Relaxed structures from a DFT study of interstitial H in a stack of monoclinic HfO2(010) between TiN(001) electrodes with 7.5 more O per nm²

They can include metastable forms and reference structures, such as a clean host or a free molecule. Learned potentials proposed many of the starting structures, and made any amorphous part.

A periodic cell (HHf56N60O128Ti60), relaxed in r2SCAN:
305
Lattice="10.59 0 0 3.6134 10.0883 0 0.1705 -0.6816 30.7804" pbc="T T T"
Ti 1.592 4.241 0.021
Ti 3.906 5.962 0.049
Ti 12.774 8.477 0.039
Ti 3.309 1.72 0.158
N 10.111 4.825 0.211
N 5.972 5.472 0.24
N 8.303 7.231 0.155
N 9.595 0.37 0.337
N 1.238 2.162 0.318
N 7.601 3.081 0.328
N 3.607 3.848 0.294
N 12.453 6.369 0.262
N 4.28 7.975 0.336
N 10.725 8.879 0.253
N 6.596 9.701 0.346
N 5.321 1.425 0.354
Ti 10.041 4.712 2.129
Ti 8.339 7.216 2.098
Ti 7.712 3.005 2.231
Ti 9.471 0.483 2.294
N 7.411 0.903 2.257
Ti 5.367 1.325 2.329
N 3.283 1.738 2.35
Ti 1.191 2.168 2.305
N 12.113 4.271 2.273
N 8.038 5.133 2.291
Ti 6 5.526 2.276
N 3.922 5.94 2.3
Ti 12.429 6.372 2.311
N 12.764 8.458 2.32
Ti 10.679 8.894 2.255
Ti 6.617 9.676 2.32
N 0.945 0.042 2.363
N 9.759 2.603 2.387
N 5.657 3.436 2.384
Ti 3.634 3.85 2.362
N 10.37 6.793 2.377
N 6.316 7.604 2.381
Ti 4.263 8.03 2.359
N 8.658 9.291 2.361
Ti 12.094 4.284 4.429
N 10.074 4.692 4.446
Ti 12.741 8.452 4.45
Ti 0.922 0.061 4.481
N 9.458 0.481 4.46
Ti 7.407 0.9 4.472
N 5.353 1.318 4.483
Ti 3.299 1.739 4.456
N 1.227 2.167 4.455
Ti 9.748 2.617 4.458
N 7.718 3.012 4.483
Ti 5.686 3.427 4.487
N 3.597 3.846 4.463
Ti 8.055 5.101 4.483
N 5.993 5.518 4.471
Ti 3.918 5.942 4.454
N 12.433 6.367 4.468
Ti 10.37 6.783 4.455
N 8.35 7.195 4.484
Ti 6.332 7.604 4.498
N 4.24 8.04 4.474
N 10.707 8.872 4.455
Ti 8.675 9.273 4.482
N 6.608 9.718 4.483
N 12.776 8.444 6.544
N 0.935 0.06 6.589
Ti 9.453 0.47 6.606
N 3.271 1.76 6.564
Ti 1.217 2.216 6.625
N 9.767 2.597 6.567
N 5.661 3.43 6.615
Ti 3.573 3.864 6.575
N 12.109 4.283 6.551
N 8.055 5.093 6.556
Ti 5.991 5.519 6.636
N 3.916 5.946 6.613
N 10.389 6.748 6.643
Ti 4.204 8.022 6.58
N 8.666 9.284 6.551
Ti 6.633 9.718 6.632
N 7.399 0.894 6.688
Ti 5.334 1.315 6.663
Ti 7.747 2.993 6.692
Ti 12.436 6.351 6.663
N 6.312 7.614 6.657
Ti 10.716 8.875 6.713
Ti 8.378 7.176 6.823
Ti 10.087 4.671 6.855
N 9.487 0.371 8.595
N 5.174 1.454 8.601
N 1.239 2.193 8.592
N 3.552 3.924 8.602
N 4.233 8.031 8.642
N 10.875 8.772 8.586
N 6.582 9.723 8.619
N 7.696 3.002 8.685
N 5.966 5.524 8.672
N 12.464 6.388 8.707
N 8.31 7.052 8.725
Ti 0.904 0.085 8.788
N 10.129 4.668 8.789
Ti 5.652 3.412 8.909
Ti 7.522 0.833 9.019
Ti 3.946 5.91 8.99
Ti 6.227 7.662 8.953
Ti 3.156 1.967 9.18
Ti 10.393 6.865 9.294
Ti 12.815 8.361 9.274
Ti 12.147 4.179 9.489
Ti 9.679 2.606 9.581
Ti 8.005 5.107 9.619
Ti 8.31 9.844 9.715
O 6.447 0.275 10.408
O 1.041 0.385 10.526
O 8.627 1.313 10.636
O 2.727 3.038 10.68
O 5.579 3.305 10.675
O 3.742 0.839 10.798
O 10.908 3.102 10.842
O 3.993 5.833 10.844
O 11.341 7.809 10.789
O 6.048 7.963 10.816
O 9.363 6.18 10.86
O 8.628 3.745 10.986
O 11.996 5.302 11.029
O 13.664 8.384 11.012
O 6.931 5.564 11.07
O 8.548 8.593 11.101
Hf 10.281 4.73 12.01
Hf 4.807 9.136 11.966
Hf 10.272 9.14 12.038
Hf 5.273 4.71 12.106
Hf 12.886 6.81 12.166
Hf 7.596 7.097 12.238
Hf 3.008 1.96 12.404
Hf 8.239 2.148 12.466
O 6.686 0.882 12.878
O 1.514 0.776 13.066
O 4.4 3.256 13.319
O 6.888 3.587 13.267
O 11.377 5.89 13.336
O 6.102 6.075 13.329
O 9.721 3.305 13.435
O 3.495 5.668 13.441
O 8.743 5.733 13.443
O 11.669 8.356 13.383
O 6.371 8.495 13.384
O 9.473 0.744 13.498
O 1.808 3.24 13.506
O 3.677 8.206 13.45
O 9.034 8.277 13.495
O 4.14 0.838 13.71
Hf 11.007 1.927 14.405
Hf 5.802 1.979 14.415
H 7.9 2.065 14.42
Hf 10.21 6.946 14.576
Hf 4.903 7.018 14.593
Hf 8.295 4.138 14.881
Hf 3.044 4.187 14.891
Hf 7.602 9.306 14.899
Hf 12.884 9.281 14.853
O 0.384 0.229 15.565
O 5.738 0.254 15.562
O 4.672 5.33 15.69
O 9.939 5.275 15.69
O 1.627 2.828 15.992
O 4.273 2.849 15.969
O 9.586 2.812 16.013
O 3.471 7.898 16.047
O 6.14 7.927 15.969
O 11.438 7.904 15.956
O 6.866 2.917 16.056
O 8.784 7.898 16.055
O 12.648 5.339 16.249
O 8.337 0.258 16.341
O 7.357 5.361 16.258
O 3.035 0.264 16.368
Hf 10.998 4.209 17.045
Hf 5.688 4.265 17.07
Hf 4.909 9.296 17.07
Hf 10.22 9.285 17.054
Hf 3.033 1.982 17.478
Hf 8.322 1.972 17.489
Hf 7.508 7.009 17.491
Hf 12.788 7.002 17.49
O 1.31 0.922 18.167
O 6.611 0.91 18.172
O 11.088 5.94 18.192
O 5.806 5.962 18.222
O 4.452 3.355 18.529
O 9.748 3.353 18.535
O 1.81 3.367 18.613
O 7.103 3.365 18.634
O 3.644 8.404 18.556
O 6.293 8.413 18.599
O 8.945 8.407 18.555
O 11.593 8.396 18.599
O 3.153 5.937 18.927
O 8.447 5.94 18.936
O 3.957 0.919 18.972
O 9.25 0.91 18.969
Hf 5.685 1.972 19.644
Hf 10.975 1.97 19.644
Hf 4.859 7.024 19.65
Hf 10.157 7.012 19.64
Hf 3.09 4.229 20.076
Hf 8.382 4.228 20.081
Hf 7.569 9.277 20.069
Hf 12.859 9.274 20.08
O 0.383 0.243 20.758
O 5.676 0.25 20.766
O 4.794 5.311 20.799
O 10.095 5.304 20.794
O 1.663 2.836 21.127
O 6.952 2.84 21.142
O 6.136 7.881 21.116
O 11.431 7.878 21.12
O 4.31 2.846 21.179
O 9.602 2.836 21.175
O 3.49 7.896 21.223
O 8.787 7.894 21.202
O 7.439 5.305 21.524
O 12.741 5.3 21.522
O 3.026 0.237 21.557
O 8.317 0.239 21.557
Hf 5.746 4.237 22.225
Hf 11.039 4.223 22.214
Hf 4.921 9.272 22.242
Hf 10.213 9.274 22.24
Hf 3.05 1.951 22.656
Hf 8.335 1.951 22.667
Hf 7.526 7.027 22.663
Hf 12.82 7.008 22.673
O 1.325 0.892 23.373
O 6.616 0.889 23.398
O 11.171 5.884 23.447
O 5.872 5.902 23.471
O 4.48 3.355 23.687
O 9.768 3.354 23.672
O 6.32 8.408 23.728
O 8.963 8.407 23.738
O 11.61 8.39 23.749
O 1.818 3.327 23.76
O 7.103 3.329 23.769
O 3.67 8.407 23.778
O 8.559 5.928 24.021
O 9.253 0.898 24.141
O 3.251 5.932 24.056
O 3.971 0.923 24.151
Hf 10.963 1.964 24.822
Hf 4.903 7.039 24.838
Hf 10.2 7.011 24.808
Hf 5.672 1.974 24.854
Hf 3.049 4.226 25.16
Hf 8.323 4.263 25.161
Hf 7.532 9.297 25.294
Hf 12.847 9.269 25.305
O 10.821 0.338 26.049
O 5.547 0.322 26.115
O 9.535 2.958 26.225
O 11.485 7.888 26.24
O 6.134 8.002 26.208
O 1.619 2.8 26.331
O 6.893 2.877 26.333
O 4.296 3.018 26.281
O 9.818 5.498 26.265
O 4.492 5.557 26.296
O 8.818 7.939 26.298
O 7.193 5.347 26.407
O 12.462 5.257 26.399
O 3.537 7.971 26.451
O 8.137 0.288 26.685
O 2.872 0.377 26.665
Hf 10.247 9.12 27.324
Hf 4.978 9.285 27.345
Hf 10.98 4.162 27.513
Hf 5.702 4.411 27.585
Hf 8.309 2.072 27.668
Hf 2.822 6.45 27.723
Hf 8.3 6.503 27.736
Hf 3.169 2.109 27.784
O 10.028 2.625 28.61
O 11.67 5.695 28.649
O 4.935 2.802 28.707
O 6.599 5.922 28.715
O 9.956 7.485 28.741
O 0.626 0.308 28.944
O 1.93 3.287 28.909
O 7.257 3.402 28.916
O 9.243 5.041 28.854
O 4.051 5.342 28.897
O 7.68 8.129 28.904
O 13.017 7.915 29.043
O 5.257 8.188 29.043
O 6.327 -0.168 29.12
O 3.32 0.749 29.195
O 8.537 0.784 29.227
Ti 10.237 1.405 30.035
Ti 10.586 6.129 30.13
Ti 6.431 7.072 30.242
Ti 8.891 8.6 30.218
Ti 8.208 4.335 30.423
Ti 5.781 2.822 30.45
Ti 4.821 9.287 30.551
Ti 7.492 0.284 30.689

A periodic cell (HHf56N60O128Ti60), relaxed in r2SCAN:
305
Lattice="10.59 0 0 3.6134 10.0883 0 0.1705 -0.6816 30.7804" pbc="T T T"
Ti 1.578 4.247 0.044
Ti 12.758 8.491 0.046
Ti 3.893 5.974 0.059
Ti 3.296 1.726 0.172
N 10.096 4.837 0.22
N 5.957 5.489 0.247
N 8.298 7.236 0.161
N 9.589 0.376 0.342
N 1.226 2.167 0.322
N 7.581 3.099 0.337
N 3.594 3.858 0.302
N 12.436 6.381 0.266
N 4.264 7.983 0.346
N 10.711 8.894 0.26
N 5.309 1.433 0.357
N 6.588 9.702 0.352
Ti 10.027 4.725 2.145
Ti 8.324 7.23 2.108
Ti 7.698 3.02 2.241
Ti 9.458 0.501 2.299
N 7.397 0.918 2.257
Ti 5.349 1.341 2.341
Ti 1.179 2.181 2.32
N 12.1 4.285 2.275
N 8.022 5.148 2.3
Ti 5.984 5.545 2.287
N 3.904 5.955 2.312
Ti 12.411 6.384 2.319
N 12.747 8.474 2.328
Ti 10.662 8.909 2.262
Ti 6.602 9.686 2.332
N 0.931 0.053 2.367
N 3.269 1.751 2.351
N 9.742 2.618 2.391
N 5.641 3.451 2.391
Ti 3.616 3.865 2.369
N 10.355 6.808 2.381
N 6.299 7.617 2.388
Ti 4.249 8.045 2.371
N 8.643 9.304 2.366
Ti 12.079 4.298 4.432
Ti 0.906 0.076 4.488
N 9.443 0.498 4.46
Ti 7.39 0.915 4.473
N 5.336 1.334 4.482
Ti 3.282 1.757 4.458
N 1.211 2.184 4.459
Ti 9.734 2.632 4.461
N 7.702 3.031 4.485
Ti 5.668 3.45 4.493
N 3.58 3.862 4.468
N 10.058 4.709 4.455
Ti 8.037 5.117 4.486
N 5.976 5.533 4.472
Ti 3.9 5.961 4.48
N 12.415 6.388 4.473
Ti 10.355 6.803 4.461
N 8.334 7.212 4.494
Ti 6.311 7.622 4.519
N 4.22 8.06 4.477
Ti 12.722 8.476 4.454
N 10.69 8.89 4.461
Ti 8.659 9.288 4.484
N 6.591 9.737 4.485
N 0.92 0.083 6.595
Ti 9.427 0.493 6.604
Ti 5.324 1.332 6.633
N 3.26 1.776 6.581
Ti 1.199 2.234 6.609
N 9.751 2.615 6.581
N 5.645 3.445 6.62
Ti 3.551 3.871 6.576
N 12.092 4.304 6.562
N 8.036 5.113 6.571
Ti 5.982 5.534 6.625
N 3.895 5.966 6.642
Ti 4.184 8.062 6.577
N 12.747 8.476 6.563
N 8.649 9.304 6.556
Ti 6.626 9.742 6.621
N 7.383 0.915 6.686
Ti 7.732 3.009 6.677
Ti 12.402 6.381 6.656
N 10.369 6.775 6.652
N 6.29 7.637 6.674
Ti 10.692 8.906 6.7
Ti 10.069 4.689 6.836
Ti 8.367 7.194 6.788
N 9.471 0.412 8.591
N 5.208 1.441 8.602
N 1.217 2.21 8.593
N 3.538 3.931 8.599
N 4.206 8.068 8.643
N 10.78 8.84 8.623
N 6.585 9.755 8.624
N 7.687 3.023 8.689
N 5.955 5.536 8.676
N 12.43 6.451 8.693
N 8.296 7.099 8.727
Ti 0.897 0.109 8.766
N 10.089 4.679 8.783
Ti 3.897 5.952 8.841
Ti 5.632 3.428 8.884
Ti 6.235 7.667 8.875
Ti 7.469 0.856 9.026
Ti 3.182 1.92 9.162
Ti 12.799 8.424 9.244
Ti 10.368 6.896 9.284
Ti 9.676 2.61 9.492
Ti 12.146 4.122 9.456
Ti 7.996 5.092 9.545
Ti 8.357 9.811 9.634
O 1.074 0.402 10.525
O 6.425 0.392 10.517
O 8.652 1.286 10.627
O 2.731 3.045 10.674
O 5.556 3.305 10.671
O 3.765 0.826 10.776
O 10.893 3.088 10.816
O 3.902 5.905 10.825
O 11.309 7.826 10.821
O 6.058 7.933 10.814
O 9.319 6.187 10.869
O 8.612 3.733 10.982
O 11.963 5.3 10.991
O 13.631 8.434 11.009
O 6.906 5.525 11.053
O 8.552 8.61 11.116
Hf 5.158 4.799 11.929
Hf 4.805 9.11 11.896
Hf 10.267 4.716 11.953
Hf 10.262 9.169 12.016
Hf 12.866 6.801 12.085
Hf 7.59 7.062 12.152
Hf 2.98 1.924 12.339
Hf 8.32 2.109 12.388
O 1.484 0.755 13.053
O 6.802 0.869 13.094
O 4.413 3.299 13.232
O 11.364 5.894 13.296
O 6.087 5.985 13.289
O 9.74 3.295 13.425
O 7.069 3.391 13.445
O 3.683 8.23 13.445
O 6.354 8.432 13.388
O 11.647 8.386 13.428
O 1.837 3.221 13.512
O 3.453 5.7 13.453
O 8.741 5.76 13.476
O 9.033 8.315 13.521
O 9.399 0.823 13.633
O 4.124 0.846 13.717
Hf 11.038 1.926 14.417
Hf 5.686 2.12 14.353
Hf 4.92 6.991 14.536
Hf 10.249 6.969 14.536
H 6.463 -0.057 14.734
Hf 7.555 9.239 14.845
Hf 3.053 4.202 14.866
Hf 8.378 4.239 14.901
Hf 12.931 9.236 14.861
O 5.86 0.21 15.453
O 0.43 0.211 15.573
O 4.736 5.279 15.65
O 10.014 5.311 15.706
O 4.312 2.814 15.926
O 6.951 2.854 15.94
O 1.655 2.819 16
O 9.598 2.826 15.989
O 3.51 7.862 16.05
O 6.16 7.895 15.952
O 11.469 7.877 15.974
O 8.803 7.941 16.082
O 8.355 0.219 16.346
O 12.702 5.318 16.269
O 7.406 5.35 16.286
O 3.121 0.233 16.373
Hf 5.747 4.23 17.05
Hf 11.034 4.2 17.063
Hf 4.943 9.266 17.071
Hf 10.281 9.201 17.156
Hf 8.35 1.943 17.46
Hf 3.055 1.961 17.476
Hf 7.532 7.01 17.509
Hf 12.831 6.978 17.496
O 6.584 0.899 18.105
O 1.339 0.902 18.155
O 5.817 5.937 18.197
O 11.121 5.928 18.209
O 4.478 3.334 18.489
O 9.773 3.329 18.521
O 1.833 3.349 18.613
O 7.129 3.331 18.592
O 3.67 8.384 18.551
O 6.322 8.392 18.599
O 8.974 8.375 18.587
O 11.612 8.386 18.599
O 3.176 5.919 18.937
O 8.461 5.916 18.939
O 3.962 0.905 18.985
O 9.256 0.889 18.961
Hf 5.695 1.952 19.64
Hf 10.994 1.95 19.646
Hf 4.883 6.998 19.655
Hf 10.175 6.969 19.679
Hf 3.109 4.209 20.085
Hf 8.395 4.197 20.082
Hf 7.585 9.263 20.093
Hf 12.889 9.261 20.099
O 0.408 0.221 20.749
O 5.711 0.225 20.744
O 4.821 5.284 20.788
O 10.107 5.267 20.796
O 1.681 2.816 21.122
O 6.97 2.824 21.116
O 6.156 7.865 21.112
O 11.454 7.859 21.115
O 4.331 2.821 21.164
O 9.62 2.807 21.167
O 3.514 7.874 21.221
O 8.807 7.873 21.211
O 7.461 5.283 21.52
O 12.761 5.28 21.518
O 3.051 0.218 21.568
O 8.343 0.219 21.561
Hf 5.768 4.217 22.233
Hf 11.06 4.196 22.231
Hf 4.942 9.252 22.26
Hf 10.233 9.256 22.257
Hf 3.067 1.938 22.669
Hf 8.354 1.934 22.679
Hf 7.543 7.005 22.677
Hf 12.839 6.989 22.685
O 1.335 0.882 23.367
O 6.624 0.88 23.384
O 11.181 5.872 23.437
O 5.881 5.888 23.462
O 4.491 3.34 23.677
O 9.78 3.335 23.667
O 6.335 8.393 23.726
O 8.979 8.39 23.738
O 11.626 8.375 23.746
O 1.831 3.315 23.758
O 7.118 3.316 23.76
O 3.685 8.389 23.776
O 8.57 5.909 24.022
O 9.261 0.882 24.143
O 3.261 5.913 24.056
O 3.982 0.907 24.151
Hf 10.973 1.953 24.838
Hf 10.211 6.991 24.821
Hf 5.68 1.964 24.867
Hf 4.914 7.02 24.852
Hf 3.057 4.213 25.181
Hf 8.329 4.25 25.182
Hf 7.543 9.288 25.309
Hf 12.858 9.257 25.321
O 10.839 0.321 26.044
O 5.566 0.308 26.107
O 9.544 2.938 26.223
O 11.497 7.873 26.241
O 6.144 7.989 26.209
O 1.628 2.793 26.329
O 6.905 2.868 26.326
O 4.303 2.99 26.274
O 4.504 5.534 26.285
O 9.827 5.48 26.259
O 8.831 7.927 26.299
O 12.472 5.25 26.404
O 7.203 5.341 26.413
O 3.55 7.958 26.452
O 8.154 0.273 26.695
O 2.888 0.365 26.672
Hf 10.259 9.108 27.34
Hf 4.994 9.275 27.362
Hf 10.986 4.154 27.536
Hf 5.708 4.415 27.611
Hf 8.311 2.065 27.686
Hf 2.813 6.453 27.743
Hf 3.171 2.108 27.804
Hf 8.302 6.503 27.754
O 10.027 2.619 28.612
O 4.927 2.809 28.714
O 11.666 5.698 28.652
O 6.602 5.92 28.722
O 9.956 7.485 28.744
O 0.619 0.3 28.942
O 1.927 3.289 28.909
O 7.255 3.403 28.913
O 9.245 5.039 28.856
O 4.053 5.348 28.897
O 7.675 8.132 28.905
O 13.003 7.925 29.044
O 5.25 8.174 29.048
O 6.311 -0.16 29.115
O 3.305 0.746 29.202
O 8.523 0.79 29.242
Ti 10.238 1.395 30.047
Ti 10.581 6.126 30.153
Ti 8.883 8.608 30.225
Ti 6.425 7.075 30.263
Ti 8.197 4.343 30.432
Ti 5.765 2.83 30.473
Ti 4.814 9.283 30.561
Ti 7.47 0.298 30.706

A periodic cell (HHf56N60O128Ti60), relaxed in r2SCAN:
305
Lattice="10.59 0 0 3.6134 10.0883 0 0.1705 -0.6816 30.7804" pbc="T T T"
Ti 1.581 4.242 0.05
Ti 12.763 8.487 0.05
Ti 3.899 5.971 0.064
Ti 3.298 1.719 0.173
N 10.1 4.825 0.219
N 8.303 7.233 0.163
N 9.584 0.378 0.343
N 1.228 2.163 0.323
N 7.593 3.089 0.335
N 3.598 3.853 0.303
N 5.96 5.476 0.251
N 12.441 6.376 0.267
N 4.268 7.981 0.346
N 10.714 8.888 0.26
N 5.313 1.425 0.359
N 6.589 9.703 0.353
Ti 10.031 4.719 2.147
Ti 8.327 7.223 2.108
Ti 7.703 3.012 2.243
Ti 9.461 0.495 2.303
N 7.401 0.911 2.26
Ti 5.354 1.333 2.34
Ti 1.184 2.175 2.324
N 12.105 4.279 2.276
N 8.026 5.141 2.3
Ti 5.989 5.537 2.287
N 3.909 5.949 2.312
Ti 12.416 6.377 2.319
N 12.752 8.468 2.329
Ti 10.666 8.903 2.266
Ti 6.606 9.679 2.335
N 0.934 0.048 2.368
N 3.274 1.744 2.353
N 9.747 2.611 2.393
N 5.646 3.442 2.391
Ti 3.622 3.857 2.37
N 10.36 6.8 2.382
N 6.303 7.61 2.389
Ti 4.254 8.039 2.371
N 8.646 9.297 2.366
Ti 12.084 4.29 4.434
Ti 0.91 0.068 4.49
N 9.447 0.491 4.463
Ti 7.395 0.907 4.474
N 5.341 1.326 4.483
Ti 3.288 1.749 4.46
N 1.216 2.176 4.462
Ti 9.739 2.625 4.463
N 7.707 3.023 4.487
Ti 5.673 3.442 4.495
N 3.585 3.853 4.47
N 10.063 4.701 4.455
Ti 8.042 5.11 4.488
N 5.981 5.525 4.473
Ti 3.905 5.952 4.481
N 12.42 6.38 4.475
Ti 10.361 6.794 4.461
N 8.339 7.203 4.496
Ti 6.316 7.613 4.521
N 4.224 8.051 4.478
Ti 12.727 8.467 4.455
N 10.695 8.882 4.462
Ti 8.663 9.279 4.485
N 6.596 9.729 4.486
N 0.925 0.073 6.597
Ti 9.431 0.484 6.608
Ti 5.33 1.321 6.635
N 3.266 1.766 6.585
Ti 1.204 2.224 6.608
N 9.756 2.606 6.583
N 5.651 3.434 6.622
Ti 3.558 3.861 6.579
N 12.097 4.295 6.566
N 8.042 5.104 6.571
Ti 5.987 5.524 6.628
N 3.901 5.956 6.644
Ti 4.188 8.052 6.58
N 12.753 8.467 6.563
N 8.655 9.295 6.556
Ti 6.632 9.732 6.621
N 7.388 0.906 6.685
Ti 7.737 2.999 6.679
Ti 12.408 6.372 6.663
N 10.374 6.765 6.654
N 6.296 7.627 6.675
Ti 10.698 8.897 6.699
Ti 10.073 4.68 6.846
Ti 8.373 7.184 6.789
N 9.476 0.4 8.595
N 5.22 1.425 8.605
N 1.221 2.195 8.594
N 3.547 3.916 8.601
N 4.213 8.056 8.647
N 10.783 8.831 8.621
N 6.59 9.743 8.624
N 7.691 3.012 8.693
N 5.962 5.524 8.68
N 12.439 6.448 8.694
N 8.303 7.092 8.73
Ti 0.905 0.101 8.767
N 10.092 4.664 8.786
Ti 5.637 3.414 8.891
Ti 3.908 5.933 8.85
Ti 6.241 7.658 8.872
Ti 7.464 0.842 9.032
Ti 3.194 1.898 9.159
Ti 10.372 6.889 9.285
Ti 12.805 8.412 9.253
Ti 12.149 4.088 9.448
Ti 9.672 2.593 9.493
Ti 7.994 5.085 9.56
Ti 8.368 9.79 9.643
O 1.083 0.393 10.531
O 6.426 0.372 10.521
O 8.646 1.273 10.627
O 2.733 3.026 10.671
O 5.563 3.288 10.678
O 3.768 0.81 10.774
O 10.89 3.068 10.818
O 3.919 5.868 10.826
O 11.324 7.817 10.806
O 6.078 7.919 10.812
O 9.331 6.174 10.871
O 8.61 3.721 10.992
O 11.96 5.278 10.983
O 13.656 8.404 11.023
O 6.911 5.513 11.066
O 8.565 8.598 11.125
Hf 4.836 9.097 11.89
Hf 10.269 4.697 11.96
Hf 5.171 4.765 11.959
Hf 10.274 9.157 12.039
Hf 12.871 6.756 12.056
Hf 7.606 7.055 12.169
Hf 2.983 1.916 12.339
Hf 8.315 2.101 12.392
O 1.488 0.739 13.074
O 6.827 0.844 13.09
O 4.414 3.261 13.251
O 6.119 5.944 13.314
O 11.38 5.856 13.306
O 9.741 3.273 13.44
O 3.482 5.694 13.438
O 11.7 8.322 13.374
O 6.386 8.406 13.398
O 1.836 3.209 13.51
O 7.068 3.342 13.488
O 8.76 5.737 13.472
O 3.73 8.231 13.459
O 9.061 8.28 13.519
O 9.403 0.797 13.627
O 4.13 0.798 13.672
Hf 11.037 1.912 14.421
Hf 5.674 1.99 14.388
Hf 4.97 6.981 14.541
Hf 10.273 6.96 14.538
Hf 12.987 9.151 14.769
Hf 3.054 4.202 14.852
Hf 8.366 4.234 14.898
Hf 7.616 9.256 14.883
H 7.714 0.8 15.521
O 0.358 0.219 15.615
O 5.72 0.259 15.601
O 4.726 5.288 15.658
O 10.005 5.32 15.711
O 4.288 2.831 15.933
O 1.641 2.827 15.998
O 6.95 2.821 15.98
O 9.587 2.848 16.022
O 3.514 7.847 16.04
O 6.168 7.898 15.969
O 11.476 7.972 15.956
O 8.8 7.88 16.078
O 8.276 0.369 16.185
O 12.682 5.342 16.246
O 3.036 0.25 16.339
O 7.39 5.333 16.289
Hf 5.723 4.223 17.038
Hf 11.039 4.218 17.053
Hf 10.169 9.243 17.098
Hf 4.936 9.275 17.067
Hf 3.049 1.961 17.47
Hf 7.509 6.997 17.512
Hf 12.815 6.998 17.497
Hf 8.353 2.07 17.558
O 1.356 0.899 18.185
O 6.667 0.906 18.179
O 5.801 5.931 18.198
O 11.115 5.947 18.204
O 4.48 3.332 18.498
O 3.656 8.39 18.546
O 1.834 3.356 18.607
O 7.131 3.381 18.62
O 9.774 3.366 18.55
O 6.306 8.388 18.606
O 8.947 8.397 18.568
O 11.601 8.419 18.572
O 3.989 0.892 18.949
O 9.296 0.884 18.895
O 3.164 5.928 18.929
O 8.458 5.936 18.949
Hf 5.693 1.953 19.649
Hf 11.003 1.96 19.649
Hf 4.871 7.006 19.652
Hf 10.171 7.002 19.661
Hf 3.105 4.22 20.084
Hf 8.395 4.242 20.122
Hf 7.567 9.27 20.095
Hf 12.87 9.27 20.082
O 0.378 0.241 20.76
O 5.673 0.244 20.772
O 4.811 5.297 20.792
O 10.104 5.303 20.805
O 1.676 2.831 21.12
O 6.962 2.845 21.126
O 6.139 7.877 21.118
O 11.444 7.879 21.105
O 4.32 2.832 21.169
O 9.615 2.827 21.168
O 3.495 7.891 21.212
O 8.793 7.888 21.203
O 3.021 0.24 21.548
O 8.316 0.249 21.527
O 7.447 5.309 21.536
O 12.755 5.293 21.516
Hf 5.755 4.23 22.242
Hf 11.056 4.211 22.233
Hf 4.924 9.266 22.257
Hf 10.224 9.27 22.255
Hf 3.06 1.947 22.672
Hf 8.346 1.946 22.679
Hf 7.532 7.03 22.687
Hf 12.833 7 22.684
O 1.331 0.892 23.372
O 6.626 0.887 23.394
O 11.176 5.885 23.439
O 5.873 5.903 23.471
O 4.485 3.35 23.682
O 9.774 3.348 23.667
O 6.323 8.412 23.73
O 8.97 8.402 23.737
O 11.619 8.388 23.738
O 1.826 3.327 23.755
O 7.112 3.327 23.762
O 3.675 8.397 23.773
O 8.56 5.922 24.025
O 3.98 0.913 24.146
O 9.261 0.887 24.131
O 3.253 5.924 24.056
Hf 10.966 1.964 24.838
Hf 10.202 7.001 24.822
Hf 5.675 1.974 24.872
Hf 4.903 7.033 24.858
Hf 3.05 4.223 25.185
Hf 8.322 4.261 25.184
Hf 7.532 9.301 25.316
Hf 12.848 9.267 25.319
O 10.825 0.333 26.046
O 5.552 0.32 26.115
O 9.538 2.947 26.222
O 11.487 7.886 26.234
O 6.133 8.001 26.212
O 1.624 2.804 26.326
O 6.901 2.877 26.328
O 4.298 2.999 26.276
O 4.498 5.544 26.289
O 9.823 5.49 26.259
O 8.821 7.936 26.3
O 12.467 5.261 26.406
O 7.197 5.35 26.417
O 3.54 7.968 26.452
O 8.141 0.284 26.685
O 2.873 0.377 26.671
Hf 10.251 9.116 27.339
Hf 4.979 9.287 27.367
Hf 10.984 4.161 27.539
Hf 5.705 4.422 27.617
Hf 8.31 2.07 27.686
Hf 2.816 6.455 27.747
Hf 3.169 2.114 27.808
Hf 8.301 6.509 27.759
O 10.027 2.622 28.61
O 4.93 2.81 28.714
O 11.668 5.703 28.655
O 6.602 5.925 28.728
O 9.957 7.49 28.744
O 0.614 0.309 28.949
O 1.925 3.293 28.91
O 7.256 3.405 28.915
O 9.246 5.042 28.857
O 4.055 5.347 28.898
O 7.677 8.136 28.911
O 13.008 7.926 29.047
O 5.249 8.183 29.048
O 6.316 -0.157 29.117
O 3.309 0.748 29.2
O 8.529 0.786 29.234
Ti 10.229 1.409 30.059
Ti 10.582 6.129 30.155
Ti 8.89 8.611 30.232
Ti 6.425 7.09 30.263
Ti 8.201 4.34 30.435
Ti 5.769 2.822 30.473
Ti 4.807 9.295 30.563
Ti 7.482 0.292 30.703
